Relaxed crystal structures

MgO (P63mc), relaxed in r2SCAN0:
{"group": "P6_3mc", "cell": {"a": 3.271, "c": 4.99}, "sites": [["Mg", "2b", "1/3", "2/3", 0], ["O", "2b", "1/3", "2/3", 0.3958]]}

NdN (P63mc), relaxed in r2SCAN:
{"group": "P6_3mc", "cell": {"a": 4.175, "c": 5.298}, "sites": [["Nd", "2b", "1/3", "2/3", 0], ["N", "2b", "1/3", "2/3", 0.4642]]}

NdN (P63/mmc), relaxed in r2SCAN:
{"group": "P6_3/mmc", "cell": {"a": 4.209, "c": 5.194}, "sites": [["Nd", "2c", "1/3", "2/3", 0.25], ["N", "2d", "1/3", "2/3", 0.75]]}

NdN (P63mc), relaxed in LDA:
{"group": "P6_3mc", "cell": {"a": 4.115, "c": 5.214}, "sites": [["Nd", "2b", "1/3", "2/3", 0], ["N", "2b", "1/3", "2/3", 0.4644]]}

SmN (P63mc), relaxed in r2SCAN:
{"group": "P6_3mc", "cell": {"a": 4.117, "c": 5.126}, "sites": [["Sm", "2b", "1/3", "2/3", 0], ["N", "2b", "1/3", "2/3", 0.4764]]}
